Relaxed structures from a DFT study of RuO4 adsorbed on dried amorphous SiO2, with strained, exposed Si and 1.4 free OH per nm²

They can include metastable forms and reference structures, such as a clean host or a free molecule. Learned potentials proposed many of the starting structures, and made any amorphous part.

A slab (H8O62RuSi29), relaxed in r2SCAN+rVV10 with the first 34 atoms held:
100
Lattice="12.0481 0 0 -0.1842 12.0409 0 0 0 27" pbc="T T F"
H 6.495 8.504 5
H 1.397 2.37 5.221
H 5.891 4.253 5.189
H 11.44 11.547 5.236
O 0.269 11.591 5.618
O 0.771 2.226 5.933
O 8.161 3.645 6.092
H 10.633 4.226 6.212
Si 6.606 3.958 6.436
Si 6.571 8.685 6.449
Si 0.771 0.764 6.654
O 7.192 10.182 6.744
H 2.94 4.14 6.884
Si 9.444 3.98 7.027
O 5.941 2.668 7.147
O 7.549 7.546 7.092
O 5.076 8.57 7.086
O 2.237 0.405 7.21
O 6.488 5.182 7.481
O 9.145 0.083 7.704
O 11.695 0.874 7.784
O 9.067 5.368 7.81
O 3.884 10.753 7.875
O 9.703 2.679 7.951
Si 7.654 6.183 7.968
Si 7.948 10.878 8
Si 3.326 0.06 8.346
Si 10.2 1.178 8.301
Si 4.285 9.267 8.312
O 8.806 9.659 8.647
O 2.967 8.441 8.835
O 6.863 11.426 9.101
O 5.329 9.28 9.562
O 2.308 11.819 9.685
Si 2.976 4.271 8.367
O 3.046 5.866 8.541
Si 5.353 2.5 8.629
O 4.49 1.138 8.658
O 4.343 3.687 9.017
O 1.748 3.593 9.216
O 6.677 2.637 9.543
O 7.392 6.42 9.546
Si 2.867 7.038 9.61
O 10.404 1.036 9.877
O 1.425 6.796 10.314
Si 9.153 9.532 10.254
O 10.618 10.109 10.606
O 9.201 3.188 10.738
O 4.116 7.114 10.656
Si 7.1 11.626 10.687
Si 7.702 2.555 10.768
Si 1.37 3.261 10.775
O 9.03 8.009 10.776
O 11.822 3.038 10.924
Si 5.056 8.419 10.949
O 8.048 0.983 10.957
Si 10.464 2.171 11.025
Si 7.747 7.038 10.997
O 8.061 10.399 11.089
Si 2.057 0.262 11.174
O 2.125 1.897 11.256
O 6.468 7.899 11.516
O 0.351 11.846 11.494
O 1.775 4.575 11.676
O 5.82 11.812 11.669
Si 1.222 6.115 11.776
Si 11.41 10.634 11.921
O 6.957 3.15 12.048
O 4.313 9.358 12.021
O 8.066 5.922 12.117
O 11.746 6.082 12.343
O 2.85 11.609 12.268
O 10.366 1.349 12.405
O 0.328 9.413 12.397
O 1.988 7.194 12.748
Si 3.63 10.408 13.039
O 10.303 11.07 13.089
Si 6.267 0.057 13.29
Si 9.344 0.551 13.441
Si 1.245 8.51 13.39
O 7.699 11.726 13.457
Si 7.322 2.793 13.59
Si 8.216 5.762 13.737
O 6.155 1.609 13.862
O 8.686 2.025 13.93
Si 11.39 6.324 13.932
O 2.492 9.505 13.867
O 4.862 11.144 13.892
O 9.785 6.083 14.1
O 7.576 4.304 14.206
O 0.077 7.77 14.334
O 7.418 6.916 14.546
H 6.46 6.865 14.564
O 0.098 5.253 14.889
O 9.671 9.283 14.851
H 11.72 4.401 15.007
O 0.079 10.555 14.99
O 9.935 0.238 15.054
Ru 10.489 10.656 15.329
O 10.374 10.685 17.004

A slab (H8O62RuSi29), relaxed in r2SCAN+rVV10 with the first 34 atoms held:
100
Lattice="12.0481 0 0 -0.1842 12.0409 0 0 0 27" pbc="T T F"
H 6.495 8.504 5
H 1.397 2.37 5.221
H 5.891 4.253 5.189
H 11.44 11.547 5.236
O 0.269 11.591 5.618
O 0.771 2.226 5.933
O 8.161 3.645 6.092
H 10.633 4.226 6.212
Si 6.606 3.958 6.436
Si 6.571 8.685 6.449
Si 0.771 0.764 6.654
O 7.192 10.182 6.744
H 2.94 4.14 6.884
Si 9.444 3.98 7.027
O 5.941 2.668 7.147
O 7.549 7.546 7.092
O 5.076 8.57 7.086
O 2.237 0.405 7.21
O 6.488 5.182 7.481
O 9.145 0.083 7.704
O 11.695 0.874 7.784
O 9.067 5.368 7.81
O 3.884 10.753 7.875
O 9.703 2.679 7.951
Si 7.654 6.183 7.968
Si 7.948 10.878 8
Si 3.326 0.06 8.346
Si 10.2 1.178 8.301
Si 4.285 9.267 8.312
O 8.806 9.659 8.647
O 2.967 8.441 8.835
O 6.863 11.426 9.101
O 5.329 9.28 9.562
O 2.308 11.819 9.685
Si 2.97 4.283 8.365
O 3.05 5.875 8.543
Si 5.344 2.505 8.628
O 4.489 1.139 8.657
O 4.333 3.691 9.012
O 1.74 3.617 9.218
O 7.389 6.417 9.548
O 6.648 2.658 9.57
Si 2.862 7.043 9.616
O 10.422 1.047 9.881
Si 9.173 9.524 10.247
O 1.419 6.804 10.316
O 10.656 10.07 10.557
Si 7.724 2.554 10.745
O 9.205 3.214 10.666
O 4.107 7.125 10.667
Si 7.12 11.625 10.681
Si 1.372 3.287 10.78
O 9.027 8.005 10.776
O 8.071 0.984 10.917
O 11.823 3.068 10.926
Si 10.465 2.206 11.007
Si 7.741 7.04 10.998
Si 5.05 8.43 10.954
O 8.085 10.402 11.081
Si 2.051 0.281 11.168
O 2.129 1.918 11.246
O 6.462 7.902 11.519
O 0.336 11.886 11.47
O 1.777 4.6 11.685
O 5.852 11.823 11.677
Si 1.218 6.141 11.789
Si 11.395 10.661 11.884
O 4.312 9.377 12.025
O 7.052 3.12 12.079
O 8.055 5.923 12.127
O 2.848 11.633 12.264
O 10.289 1.478 12.429
O 11.747 6.101 12.364
O 0.331 9.482 12.415
O 1.978 7.24 12.745
O 10.234 11.117 12.935
Si 3.624 10.432 13.04
Si 6.293 0.056 13.296
Si 9.463 0.39 13.384
Si 1.229 8.555 13.394
O 7.728 11.746 13.467
Si 7.334 2.796 13.63
Si 8.227 5.78 13.745
O 6.177 1.613 13.881
O 2.482 9.546 13.877
O 4.871 11.163 13.888
Si 11.396 6.37 13.952
O 8.692 1.988 14.079
O 9.789 6.1 14.112
O 7.612 4.301 14.232
O 0.062 7.824 14.33
H 6.451 6.915 14.49
O 7.407 6.916 14.554
O 0.114 5.317 14.919
O 10.098 0.391 15.004
H 11.702 4.498 15.116
O 10.213 3.275 15.801
Ru 9.517 1.767 16.054
O 7.914 1.927 16.528
O 10.291 1.152 17.412

A slab (H8O62RuSi29), relaxed in r2SCAN+rVV10 with the first 34 atoms held:
100
Lattice="12.0481 0 0 -0.1842 12.0409 0 0 0 27" pbc="T T F"
H 6.495 8.504 5
H 1.397 2.37 5.221
H 5.891 4.253 5.189
H 11.44 11.547 5.236
O 0.269 11.591 5.618
O 0.771 2.226 5.933
O 8.161 3.645 6.092
H 10.633 4.226 6.212
Si 6.606 3.958 6.436
Si 6.571 8.685 6.449
Si 0.771 0.764 6.654
O 7.192 10.182 6.744
H 2.94 4.14 6.884
Si 9.444 3.98 7.027
O 5.941 2.668 7.147
O 7.549 7.546 7.092
O 5.076 8.57 7.086
O 2.237 0.405 7.21
O 6.488 5.182 7.481
O 9.145 0.083 7.704
O 11.695 0.874 7.784
O 9.067 5.368 7.81
O 3.884 10.753 7.875
O 9.703 2.679 7.951
Si 7.654 6.183 7.968
Si 7.948 10.878 8
Si 3.326 0.06 8.346
Si 10.2 1.178 8.301
Si 4.285 9.267 8.312
O 8.806 9.659 8.647
O 2.967 8.441 8.835
O 6.863 11.426 9.101
O 5.329 9.28 9.562
O 2.308 11.819 9.685
Si 2.978 4.272 8.367
O 3.05 5.866 8.541
Si 5.354 2.499 8.63
O 4.49 1.138 8.658
O 4.344 3.687 9.017
O 1.749 3.594 9.216
O 6.678 2.634 9.545
O 7.391 6.421 9.545
Si 2.871 7.038 9.611
O 10.401 1.033 9.877
O 1.429 6.794 10.315
Si 9.155 9.534 10.253
O 10.618 10.114 10.606
O 9.201 3.187 10.74
O 4.121 7.115 10.655
Si 7.1 11.627 10.687
Si 7.701 2.556 10.772
Si 1.37 3.261 10.775
O 9.034 8.011 10.775
O 11.822 3.035 10.922
O 8.048 0.982 10.963
Si 10.465 2.169 11.024
Si 7.747 7.041 10.992
Si 5.059 8.421 10.951
O 8.063 10.4 11.09
Si 2.059 0.262 11.175
O 2.126 1.897 11.255
O 6.479 7.916 11.512
O 0.353 11.848 11.498
O 1.772 4.574 11.678
O 5.821 11.812 11.671
Si 1.222 6.114 11.778
Si 11.412 10.634 11.92
O 4.313 9.362 12.019
O 6.958 3.154 12.051
O 8.069 5.931 12.116
O 11.744 6.083 12.341
O 2.853 11.611 12.27
O 10.369 1.341 12.402
O 0.327 9.413 12.395
O 1.986 7.195 12.748
Si 3.63 10.408 13.04
O 10.301 11.066 13.092
Si 6.266 0.059 13.291
Si 9.342 0.549 13.436
Si 1.245 8.51 13.39
O 7.699 11.718 13.464
Si 7.324 2.797 13.593
Si 8.195 5.762 13.737
O 6.159 1.609 13.863
O 8.686 2.019 13.924
Si 11.38 6.33 13.928
O 2.488 9.51 13.865
O 4.865 11.143 13.894
O 9.77 6.117 14.09
O 7.598 4.299 14.211
O 0.072 7.774 14.331
O 7.264 6.81 14.547
H 7.482 7.742 14.479
O 0.074 5.257 14.892
O 9.653 9.294 14.874
H 11.693 4.408 15.013
O 0.078 10.55 14.982
O 9.941 0.244 15.053
Ru 10.493 10.666 15.332
O 10.392 10.709 17.007

A slab (H8O62RuSi29), relaxed in r2SCAN+rVV10 with the first 34 atoms held:
100
Lattice="12.0481 0 0 -0.1842 12.0409 0 0 0 27" pbc="T T F"
H 6.495 8.504 5
H 1.397 2.37 5.221
H 5.891 4.253 5.189
H 11.44 11.547 5.236
O 0.269 11.591 5.618
O 0.771 2.226 5.933
O 8.161 3.645 6.092
H 10.633 4.226 6.212
Si 6.606 3.958 6.436
Si 6.571 8.685 6.449
Si 0.771 0.764 6.654
O 7.192 10.182 6.744
H 2.94 4.14 6.884
Si 9.444 3.98 7.027
O 5.941 2.668 7.147
O 7.549 7.546 7.092
O 5.076 8.57 7.086
O 2.237 0.405 7.21
O 6.488 5.182 7.481
O 9.145 0.083 7.704
O 11.695 0.874 7.784
O 9.067 5.368 7.81
O 3.884 10.753 7.875
O 9.703 2.679 7.951
Si 7.654 6.183 7.968
Si 7.948 10.878 8
Si 3.326 0.06 8.346
Si 10.2 1.178 8.301
Si 4.285 9.267 8.312
O 8.806 9.659 8.647
O 2.967 8.441 8.835
O 6.863 11.426 9.101
O 5.329 9.28 9.562
O 2.308 11.819 9.685
Si 2.979 4.285 8.371
Si 5.349 2.5 8.627
O 3.046 5.877 8.56
O 4.487 1.14 8.656
O 4.347 3.693 9.013
O 1.755 3.619 9.232
O 7.395 6.419 9.548
O 6.667 2.618 9.552
Si 2.868 7.049 9.632
O 10.404 1.032 9.883
Si 9.201 9.52 10.231
O 1.434 6.814 10.354
O 10.7 10.045 10.496
O 9.198 3.196 10.697
O 4.12 7.13 10.673
Si 7.137 11.619 10.683
Si 7.705 2.554 10.763
Si 1.374 3.285 10.789
O 9.048 8.006 10.767
O 11.822 3.059 10.903
O 8.065 0.986 10.975
Si 10.467 2.199 10.995
Si 7.757 7.047 10.994
Si 5.064 8.434 10.96
O 8.131 10.416 11.069
Si 2.06 0.277 11.173
O 2.124 1.914 11.253
O 6.49 7.928 11.509
O 0.349 11.864 11.473
O 1.753 4.595 11.709
O 5.884 11.776 11.7
Si 1.22 6.144 11.823
Si 11.423 10.614 11.841
O 6.985 3.173 12.048
O 4.322 9.38 12.029
O 8.086 5.944 12.126
O 2.873 11.641 12.263
O 10.381 1.399 12.417
O 11.751 6.132 12.412
O 0.376 9.441 12.351
O 1.994 7.22 12.796
O 10.216 10.998 12.871
Si 3.646 10.441 13.044
Si 6.33 0.028 13.317
Si 9.482 0.261 13.389
Si 1.258 8.569 13.392
O 10.368 3.788 13.457
O 7.751 11.654 13.528
Si 7.358 2.816 13.582
Si 8.216 5.801 13.749
O 6.239 1.595 13.857
O 8.699 1.967 13.941
O 2.495 9.565 13.878
O 4.889 11.158 13.905
Si 11.368 6.454 13.982
O 9.751 6.293 14.129
O 7.664 4.302 14.213
O 0.323 2.299 14.283
O 0.078 7.896 14.354
Ru 10.71 2.474 14.472
O 7.207 6.785 14.543
H 7.439 7.714 14.592
O 10.372 0.631 14.774
O -0.022 5.365 15.002
H 0.747 5.664 15.49
O 10.426 3.039 16.017
